Relaxed structures: Ge0.875Sn0.125/Si0.0625Ge0.9375 on Si0.25Ge0.75(001)

Each layer is strained to the substrate's lattice, and an alloy is one quasirandom cell.

A superlattice of the two layers (Ge88Si3Sn5), relaxed in r2SCAN:
96
Lattice="7.9139 0 0 0 7.9139 0 0 0 34.6804" pbc="T T T"
Ge 7.904 3.989 0.72
Ge 3.969 3.955 0.759
Ge 3.966 7.909 0.793
Ge 7.911 7.875 0.755
Ge 1.962 3.986 2.136
Ge 5.954 3.971 2.197
Ge 1.965 7.881 2.194
Ge 5.956 7.891 2.218
Ge 1.892 2.005 3.514
Ge 6.027 1.979 3.608
Ge 1.992 5.902 3.641
Ge 5.927 5.925 3.684
Ge 0.051 2.001 5.074
Sn 3.912 1.995 5.081
Ge 0.024 5.909 5.074
Ge 3.938 5.901 5.135
Ge 0.102 7.903 6.458
Ge 0.027 3.966 6.555
Ge 3.831 7.835 6.582
Ge 3.941 4.013 6.678
Sn 5.962 0.051 7.989
Ge 5.977 3.932 8.009
Ge 1.946 3.988 8.09
Ge 1.927 7.873 8.076
Ge 1.897 1.974 9.469
Ge 6.033 2.076 9.543
Ge 1.953 5.931 9.594
Sn 5.931 5.866 9.686
Ge 0.028 2.002 11.039
Sn 3.945 1.997 11.045
Ge 0.103 5.921 11.144
Ge 3.832 5.918 11.165
Ge 0.023 0.009 12.5
Ge 0.045 3.955 12.544
Ge 3.934 7.856 12.613
Ge 3.912 4.014 12.655
Ge 5.97 3.992 13.984
Ge 1.942 7.912 14.012
Ge 5.971 7.881 13.964
Ge 1.941 3.964 14.064
Ge 1.893 1.968 15.424
Ge 6.019 1.97 15.355
Ge 5.961 5.947 15.47
Ge 1.952 5.951 15.483
Sn 3.973 1.969 16.915
Ge 7.898 1.969 16.899
Ge 7.913 5.949 16.933
Ge 3.957 5.95 16.9
Ge 7.907 3.954 18.334
Ge 0.019 0.006 18.371
Ge 3.964 4.052 18.41
Ge 3.936 7.823 18.449
Ge 1.961 3.976 19.789
Ge 5.955 3.981 19.804
Si 1.961 7.897 19.797
Ge 5.953 7.893 19.814
Ge 1.982 1.953 21.177
Ge 5.933 1.981 21.208
Ge 1.946 5.963 21.218
Ge 5.966 5.935 21.257
Ge 0.007 1.976 22.625
Ge 3.951 1.976 22.628
Ge 3.949 5.939 22.629
Ge 0.009 5.939 22.695
Ge 0.003 0.021 24.088
Ge 3.957 0.001 24.061
Ge 0.007 3.937 24.083
Ge 3.952 3.957 24.056
Ge 1.989 0.01 25.501
Ge 5.928 0.01 25.499
Ge 1.988 3.946 25.5
Ge 5.928 3.947 25.499
Ge 2.012 1.979 26.941
Ge 5.906 1.974 26.948
Ge 1.981 5.934 26.91
Ge 5.937 5.939 26.917
Ge 0.007 1.974 28.342
Si 3.953 1.974 28.341
Ge 0.008 5.938 28.342
Ge 3.954 5.939 28.341
Ge 3.927 0.032 29.749
Ge 3.957 3.924 29.731
Ge 0.031 0.001 29.78
Ge 0.004 3.954 29.762
Si 1.989 0.007 31.17
Ge 5.926 0.009 31.159
Ge 1.991 3.946 31.177
Ge 5.928 3.944 31.171
Ge 1.981 1.945 32.59
Ge 5.938 1.969 32.605
Ge 5.917 5.94 32.568
Ge 1.999 5.964 32.561
Ge 0.002 1.964 34.031
Ge 3.96 1.964 34.029
Ge 3.963 5.944 34.023
Ge 7.91 5.944 33.957
